Relaxed point defects in Sr2FeO4 (I4/mmm)

Each is one defect in a periodic cell, named by the atoms that it adds and removes. Nearby atoms may have rearranged, and its site needn't be the most stable one. Unless it was free, the lattice is the bulk crystal's, which may come from another functional.

One O vacancy (Fe9O35Sr18, net moment 35.8 μB), relaxed in r2SCAN:
62
Lattice="-5.763 -5.763 -6.1836 -5.763 5.763 -6.1836 5.763 5.763 -6.1836" pbc="T T T"
O -3.84 3.842 -14.343
O -3.827 7.684 -14.29
Sr -9.518 1.921 -14.187
Sr -2.008 1.921 -14.187
Sr -5.763 1.921 -14.144
Sr -1.946 5.756 -14.119
Fe -7.673 0.009 -12.367
Fe -3.853 0.009 -12.367
O -9.663 0.098 -12.367
O -1.863 0.098 -12.367
O -7.657 1.921 -12.367
O -3.869 1.921 -12.367
O -1.863 3.744 -12.367
Fe -7.673 3.833 -12.367
Fe -3.853 3.833 -12.367
O -5.763 3.852 -12.367
O -3.823 5.739 -12.367
Fe -3.826 7.684 -12.367
O -1.925 7.684 -12.367
Sr -5.763 1.921 -10.59
Sr -1.946 5.756 -10.615
O 0 0.184 -10.496
Sr -9.518 1.921 -10.548
Sr -2.008 1.921 -10.548
O 0 3.658 -10.496
O 0 7.684 -10.479
O -7.686 0 -10.392
O -3.84 0 -10.392
O -3.84 3.842 -10.392
O -3.827 7.684 -10.444
O -1.923 -1.921 -8.159
O -1.923 5.763 -8.159
O 1.923 5.763 -8.159
O -5.763 -2.105 -8.055
O -5.763 1.921 -8.072
O -1.936 1.921 -8.107
Sr -3.817 -0.007 -7.936
Sr 0 0.008 -7.947
Sr -3.817 3.849 -7.936
Sr 0 3.834 -7.947
Sr 3.817 3.849 -7.936
O -3.9 -2.019 -6.184
Fe -5.763 -1.843 -6.184
O -5.763 0.037 -6.184
O -1.94 -0.024 -6.184
Fe -5.763 1.921 -6.184
O -3.838 1.921 -6.184
Fe -1.937 1.921 -6.184
O 0 1.921 -6.184
O -5.763 3.805 -6.184
O -1.94 3.866 -6.184
O 1.94 3.866 -6.184
Fe -5.763 5.685 -6.184
O 0 5.753 -6.184
Sr -3.817 -0.007 -4.431
Sr 0 0.008 -4.42
Sr -3.817 3.849 -4.431
Sr 0 3.834 -4.42
Sr 3.817 3.849 -4.431
O -1.936 1.921 -4.26
O -1.923 -1.921 -4.208
O 0 0.184 -1.872
